Relaxed structures: I4/mmm Gd2BiO2(001) on I41/a SrZnF4(001)

2 cells of Gd2BiO2(001) on 1 of SrZnF4(001), with [110] along [100]; the film is strained by −1.2% and −1.2% in the plane and +0.8% along its normal. The learned potential PET-MAD placed the film on the substrate, for up to three pairs of terminations. DFT then relaxed up to 6 Å on each side of the interface, with the rest of the substrate held and the rest of the film rigid, and the same atoms of each slab alone.

The interface (4 Bi, 28 F, 8 Gd, 8 O, 7 Sr and 7 Zn atoms), relaxed in r2SCAN+rVV10:
62
Lattice="5.4266 0 0 0 5.4266 0 0 0 46.08" pbc="T T F"
F 4.369 1.279 6.654
F 1.059 4.148 6.655
Zn 5.425 0 7.553
Sr 2.713 2.712 7.608
F 1.378 0.928 8.552
F 4.059 4.487 8.56
F 4.037 1.826 9.521
F 1.401 3.589 9.526
Zn 0 2.714 10.497
Sr 2.713 5.425 10.482
F 0.899 1.335 11.483
F 4.529 4.092 11.485
F 3.623 1.348 12.384
F 1.803 4.079 12.384
Sr 0 0 13.387
Zn 2.713 2.713 13.387
F 1.348 1.803 14.389
F 4.079 3.623 14.389
F 4.079 0.91 15.272
F 1.348 4.517 15.272
Zn 2.713 0 16.274
Sr 0 2.713 16.274
F 1.803 1.366 17.277
F 3.623 4.061 17.277
F 4.517 1.366 18.159
F 0.91 4.061 18.159
Zn 0 0 19.162
Sr 2.713 2.713 19.162
F 1.366 0.91 20.164
F 4.061 4.517 20.164
F 1.364 3.655 21.005
F 4.003 1.786 21.057
Zn 0.016 2.699 21.93
Sr 2.701 5.403 22.105
F 0.74 1.22 22.904
F 4.506 3.992 22.994
F 1.809 3.912 23.958
F 3.358 1.137 24.237
Sr 0.003 5.354 24.748
Zn 3.043 2.943 25.336
F 0.872 1.296 26.571
F 0.671 4.104 26.668
Gd 5.008 2.621 28.03
Gd 2.087 5.289 28.056
O 3.562 1.233 29.071
O 3.562 3.96 29.132
O 0.847 1.231 29.286
O 0.854 3.949 29.317
Gd 2.263 2.58 30.351
Gd 4.863 5.317 30.36
Bi 4.92 2.591 32.632
Bi 2.207 5.304 32.632
Gd 2.202 2.59 34.85
Gd 4.916 5.303 34.85
O 0.848 1.233 35.941
O 3.561 1.233 35.942
O 0.848 3.946 35.942
O 3.562 3.946 35.941
Gd 4.918 2.589 37.071
Gd 2.205 5.303 37.071
Bi 2.201 2.596 39.535
Bi 4.914 5.309 39.535

The strained slab of I4/mmm Gd2BiO2(001) alone (4 Bi, 8 Gd and 8 O atoms), relaxed in r2SCAN+rVV10:
20
Lattice="5.4266 0 0 0 5.4266 0 0 0 25.6" pbc="T T F"
Gd 4.897 2.583 7.098
Gd 2.183 5.296 7.098
O 0.827 1.226 8.141
O 3.54 1.227 8.141
O 0.827 3.94 8.141
O 3.54 3.94 8.141
Gd 2.183 2.583 9.402
Gd 4.896 5.296 9.402
Bi 4.895 2.583 11.489
Bi 2.182 5.297 11.489
Gd 2.178 2.582 13.708
Gd 4.891 5.295 13.708
O 0.824 1.225 14.799
O 3.536 1.225 14.8
O 0.823 3.938 14.8
O 3.537 3.938 14.799
Gd 4.893 2.582 15.928
Gd 2.18 5.295 15.928
Bi 2.176 2.588 18.392
Bi 4.89 5.301 18.392
